Relaxed point defects in Nb6GaC4 (Cmcm)

Each is one defect in a periodic cell, named by the atoms that it adds and removes. Nearby atoms may have rearranged, and its site needn't be the most stable one. Unless it was free, the lattice is the bulk crystal's, which may come from another functional.

One interstitial He atom (C24Ga6HeNb36), relaxed in r2SCAN with the lattice free:
67
Lattice="0 0.0365 -16.6833 4.8684 -5.3465 16.6951 -4.8684 -5.3465 16.6951" pbc="T T T"
Nb 0.011 -0.055 -8.329
Nb -1.603 -2.371 -6.963
Nb 1.624 -2.371 -6.963
C 0.011 -0.972 -6.276
Ga -1.613 -3.553 -4.16
Ga 1.635 -3.553 -4.16
Nb 0.011 -1.514 -4.163
C 0.011 -0.954 -2.055
Nb -1.613 -2.355 -1.343
Nb 1.634 -2.355 -1.343
C -3.232 -3.839 -0.666
C 0.011 -3.841 -0.659
C 3.254 -3.839 -0.666
Nb 0.011 -2.965 1.316
C -1.606 -4.358 2.047
C 1.628 -4.358 2.047
Nb -3.247 -5.712 2.477
Nb 0.011 -5.734 2.505
Nb 3.269 -5.712 2.477
Nb -1.62 -3.84 4.183
Nb 1.642 -3.84 4.183
Ga 0.011 -1.773 4.152
Nb 0.011 -5.696 5.798
Nb -3.227 -5.773 5.854
Nb 3.249 -5.773 5.854
C -1.614 -4.416 6.322
C 1.635 -4.416 6.322
Nb 0.011 -3.012 7.053
C 0.011 -6.851 7.714
C -3.234 -6.844 7.728
C 3.256 -6.844 7.728
Nb -1.602 -5.397 8.37
Nb 1.623 -5.397 8.37
C -3.228 -3.906 9.038
C 0.011 -3.898 9.024
C 3.25 -3.906 9.038
Nb 0.011 -7.718 9.759
C -1.609 -6.314 10.416
C 1.631 -6.314 10.416
Nb -3.235 -4.954 10.881
Nb 3.256 -4.954 10.881
Nb 0.011 -4.949 10.878
Ga 0.011 -8.896 12.531
Nb -1.613 -6.852 12.53
Nb 1.634 -6.852 12.53
Nb -3.235 -4.944 14.173
Nb 0.011 -4.94 14.176
Nb 3.257 -4.944 14.173
C -1.611 -6.299 14.642
C 1.633 -6.299 14.642
Nb 0.011 -7.7 15.353
Nb -4.858 -5.346 16.672
Nb -1.612 -5.347 16.678
Nb 1.634 -5.347 16.678
C -3.237 -6.823 17.325
C 0.011 -6.822 17.334
C 3.258 -6.823 17.325
Nb -1.619 -8.305 18.006
Nb 1.641 -8.305 18.006
C 0.011 -9.691 18.717
Ga -1.682 -7.104 20.739
Ga 1.703 -7.104 20.739
Nb 0.011 -9.255 20.823
He 0.011 -7.629 22.247
C 0.011 -9.759 23.016
Nb -1.662 -8.399 23.83
Nb 1.683 -8.399 23.83
